Relaxed structures: P63/mmc Re(0001) on P63/mcm Ti5Si3(0001)

7 cells of Re(0001) on 1 of Ti5Si3(0001), with [5-4-10] along [11-20]; the film is strained by +2.2% and +2.2% in the plane and −1.4% along its normal. The learned potential PET-MAD placed the film on the substrate, for up to three pairs of terminations. DFT then relaxed up to 6 Å on each side of the interface, with the rest of the substrate held and the rest of the film rigid, and the same atoms of each slab alone.

The interface (Re42Si15Ti25), relaxed in r2SCAN+rVV10:
82
Lattice="7.44 0 0 -3.72 6.4432 0 0 0 38.4" pbc="T T F"
Ti 3.717 2.154 7.08
Ti -0.004 4.294 7.08
Si 2.938 0.001 8.254
Si -1.47 2.546 8.259
Si 2.251 3.902 8.257
Ti 5.593 0.002 8.499
Ti 0.925 1.598 8.498
Ti -2.797 4.849 8.498
Ti 3.72 2.147 9.577
Ti -0.001 4.296 9.576
Ti -0.928 1.607 10.878
Si 1.461 2.529 10.918
Si -2.259 3.912 10.919
Ti 2.793 4.834 10.879
Ti -1.861 6.441 10.878
Si 0.801 6.442 10.919
Ti 3.72 2.148 12.155
Ti -0.001 4.295 12.155
Si 2.918 0 13.433
Ti 5.58 0 13.433
Ti 0.93 1.611 13.433
Si -1.459 2.527 13.433
Si 2.261 3.916 13.433
Ti -2.79 4.832 13.433
Ti 3.719 2.148 14.695
Ti 0 4.295 14.737
Ti 1.86 0.012 15.999
Ti 6.498 1.606 16
Si 1.454 2.558 15.967
Si -2.232 3.904 15.966
Ti 2.798 4.825 15.998
Si 0.776 6.423 15.966
Ti 3.719 2.146 17.257
Ti -0.002 4.295 17.512
Ti 5.597 0.009 18.377
Ti 0.929 1.587 18.377
Ti 4.63 4.843 18.378
Si 2.94 0.057 18.535
Si 5.918 2.516 18.535
Si 2.3 3.866 18.535
Re 3.718 2.146 19.945
Re 1.562 0.287 20.628
Re 6.407 1.213 20.629
Re 1.032 3.107 20.587
Re -1.545 3.995 20.585
Re 3.183 4.946 20.629
Re 0.511 5.785 20.588
Re 3.219 0.671 22.622
Re 5.251 2.458 22.622
Re 2.687 3.324 22.623
Re 0.51 1.548 22.709
Re -0.004 4.3 22.726
Re -2.64 5.233 22.707
Re 2.126 6.117 22.709
Re 1.607 0.297 24.925
Re 6.376 1.239 24.924
Re 1.076 3.066 24.932
Re -1.599 3.976 24.931
Re 3.177 4.899 24.926
Re 0.526 5.836 24.933
Re 3.721 2.143 24.978
Re 3.192 0.611 27.071
Re 0.535 1.532 27.071
Re 5.318 2.452 27.071
Re 2.661 3.373 27.071
Re 0.004 4.293 27.071
Re -2.653 5.214 27.071
Re 2.13 6.134 27.071
Re 1.599 0.302 29.314
Re 6.382 1.223 29.314
Re 3.725 2.143 29.314
Re 1.068 3.064 29.314
Re -1.589 3.984 29.314
Re 3.194 4.905 29.314
Re 0.536 5.825 29.314
Re 3.194 0.608 31.376
Re 0.537 1.529 31.376
Re 5.319 2.449 31.376
Re 2.662 3.37 31.376
Re 0.005 4.29 31.376
Re -2.652 5.211 31.376
Re 2.131 6.131 31.376

The strained slab of P63/mmc Re(0001) alone (Re42), relaxed in r2SCAN+rVV10:
42
Lattice="7.44 0 0 -3.72 6.4432 0 0 0 24" pbc="T T F"
Re 1.582 0.3 6.618
Re 6.365 1.22 6.618
Re 3.707 2.141 6.618
Re 1.05 3.061 6.618
Re -1.607 3.982 6.618
Re 3.176 4.902 6.618
Re 0.519 5.823 6.618
Re 3.178 0.609 8.669
Re 0.521 1.529 8.669
Re 5.304 2.45 8.669
Re 2.646 3.37 8.669
Re -0.011 4.29 8.669
Re -2.668 5.211 8.669
Re 2.115 6.131 8.669
Re 1.586 0.299 10.957
Re 6.368 1.219 10.957
Re 3.711 2.14 10.957
Re 1.054 3.06 10.957
Re -1.603 3.981 10.957
Re 3.18 4.901 10.957
Re 0.523 5.822 10.957
Re 3.185 0.611 13.081
Re 0.528 1.531 13.081
Re 5.311 2.451 13.081
Re 2.654 3.372 13.081
Re -0.003 4.292 13.081
Re -2.66 5.213 13.081
Re 2.123 6.133 13.081
Re 1.592 0.302 15.323
Re 6.375 1.222 15.323
Re 3.718 2.143 15.323
Re 1.061 3.063 15.323
Re -1.596 3.983 15.323
Re 3.187 4.904 15.323
Re 0.529 5.824 15.323
Re 3.187 0.608 17.385
Re 0.53 1.528 17.385
Re 5.312 2.449 17.385
Re 2.655 3.369 17.385
Re -0.002 4.289 17.385
Re -2.659 5.21 17.385
Re 2.124 6.13 17.385

The interface (Re42Si15Ti25), relaxed in r2SCAN+rVV10:
82
Lattice="7.44 0 0 -3.72 6.4432 0 0 0 38.4" pbc="T T F"
Ti 3.716 2.153 6.918
Si 2.938 0.02 8.071
Si 5.954 2.535 8.071
Si 2.268 3.892 8.076
Ti 5.614 0.019 8.303
Ti 0.928 1.572 8.303
Ti 4.617 4.86 8.304
Ti -0.003 4.296 9.248
Ti 3.721 2.148 9.4
Ti 1.859 0.005 10.665
Ti 6.507 1.605 10.664
Si 1.445 2.544 10.69
Si -2.24 3.919 10.69
Ti 2.797 4.831 10.665
Si 0.795 6.422 10.69
Ti 3.719 2.148 11.939
Ti -0.001 4.295 11.941
Si 2.918 0 13.215
Ti 5.58 0 13.215
Ti 0.93 1.611 13.215
Si -1.459 2.527 13.215
Si 2.261 3.916 13.215
Ti -2.79 4.832 13.215
Ti 3.72 2.148 14.493
Ti 0.001 4.295 14.494
Ti -0.925 1.608 15.781
Si 1.443 2.535 15.754
Si -2.244 3.926 15.754
Ti 2.792 4.836 15.782
Ti -1.863 6.441 15.781
Si 0.804 6.423 15.754
Ti 3.722 2.148 16.968
Ti 0.002 4.294 17.097
Ti 5.574 0.023 18.298
Ti 0.959 1.606 18.303
Ti 4.635 4.81 18.301
Si -1.407 2.587 18.389
Si 2.186 3.928 18.389
Si -0.771 6.366 18.387
Ti 3.722 2.143 19.305
Re 0.001 4.295 19.841
Re -0.693 1.45 20.548
Re 2.816 5.112 20.548
Re -2.111 6.322 20.545
Re 4.233 0.313 20.886
Re 1.88 2.624 20.888
Re 5.054 3.499 20.884
Re 0.396 2.752 22.843
Re -1.52 4.718 22.835
Re 1.138 5.394 22.834
Re -3.716 6.436 22.755
Re 2.621 0.958 22.863
Re 5.302 1.777 22.864
Re 3.254 3.69 22.864
Re 4.26 0.597 25.06
Re -0.512 1.521 25.058
Re 2.12 2.448 25.061
Re 4.795 3.376 25.06
Re 0.005 4.29 25.1
Re 2.659 5.225 25.058
Re -2.135 6.119 25.056
Re 2.663 0.91 27.209
Re 5.32 1.831 27.209
Re 0.537 2.751 27.209
Re 3.194 3.671 27.209
Re -1.589 4.592 27.209
Re 1.068 5.512 27.209
Re -3.714 6.433 27.209
Re 4.256 0.605 29.451
Re -0.527 1.526 29.451
Re 2.13 2.446 29.451
Re 4.787 3.367 29.451
Re 0.004 4.287 29.451
Re 2.662 5.208 29.451
Re -2.121 6.128 29.451
Re 2.661 0.913 31.513
Re 5.318 1.833 31.513
Re 0.535 2.753 31.513
Re 3.192 3.674 31.513
Re -1.59 4.595 31.513
Re 1.067 5.515 31.513
Re 3.724 6.435 31.513

The interface (Re42Si15Ti25), relaxed in r2SCAN+rVV10:
82
Lattice="7.44 0 0 -3.72 6.4432 0 0 0 38.4" pbc="T T F"
Si 2.897 0.001 7.326
Si -1.446 2.507 7.328
Si 2.274 3.939 7.328
Ti 5.627 0.003 7.427
Ti 0.911 1.574 7.423
Ti -2.811 4.874 7.426
Ti 3.72 2.148 8.392
Ti -0.001 4.296 8.392
Si 4.505 0 9.81
Ti -0.922 1.597 9.847
Si 1.468 2.542 9.808
Si -2.252 3.9 9.81
Ti 2.799 4.844 9.848
Ti -1.875 6.442 9.845
Ti 3.72 2.148 11.08
Ti 0 4.295 11.08
Si 2.918 0 12.361
Ti 5.58 0 12.361
Ti 0.93 1.611 12.361
Si -1.459 2.527 12.361
Si 2.261 3.916 12.361
Ti -2.79 4.832 12.361
Ti 3.72 2.148 13.625
Ti 0 4.295 13.628
Ti 1.854 0.001 14.9
Ti 6.511 1.606 14.901
Si 1.451 2.526 14.908
Si -2.258 3.923 14.905
Ti 2.793 4.837 14.899
Si 0.806 6.437 14.906
Ti 3.721 2.147 16.131
Ti -0.002 4.295 16.178
Ti 5.59 0.005 17.51
Ti 0.928 1.596 17.513
Si -1.45 2.521 17.504
Si 2.26 3.928 17.496
Ti 4.64 4.837 17.512
Si -0.812 6.436 17.501
Ti 3.716 2.148 18.591
Ti 0.002 4.295 18.593
Re -0.637 1.547 19.892
Re 2.703 5.113 19.886
Re -2.059 6.227 19.887
Re 4.352 0.473 20.336
Re 1.954 2.44 20.34
Re 4.855 3.529 20.338
Re 0.001 4.298 20.798
Re 3.719 6.44 22.12
Re 2.681 0.884 22.343
Re 5.326 1.876 22.342
Re 3.149 3.671 22.345
Re 0.497 2.568 22.491
Re -1.741 4.719 22.494
Re 1.246 5.586 22.494
Re 4.224 0.616 24.636
Re 2.143 2.472 24.634
Re 4.788 3.347 24.636
Re -0.002 4.292 24.637
Re -0.554 1.51 24.662
Re 2.682 5.207 24.663
Re -2.137 6.161 24.661
Re 2.657 0.914 26.778
Re 5.314 1.835 26.778
Re 0.531 2.755 26.778
Re 3.188 3.676 26.778
Re -1.595 4.596 26.778
Re 1.062 5.517 26.778
Re 3.72 6.437 26.778
Re 4.25 0.61 29.02
Re -0.533 1.53 29.02
Re 2.124 2.451 29.02
Re 4.781 3.371 29.02
Re -0.002 4.291 29.02
Re 2.656 5.212 29.02
Re -2.127 6.132 29.02
Re 2.655 0.917 31.082
Re 5.312 1.837 31.082
Re 0.529 2.758 31.082
Re 3.186 3.678 31.082
Re -1.596 4.599 31.082
Re 1.061 5.519 31.082
Re 3.718 6.44 31.082
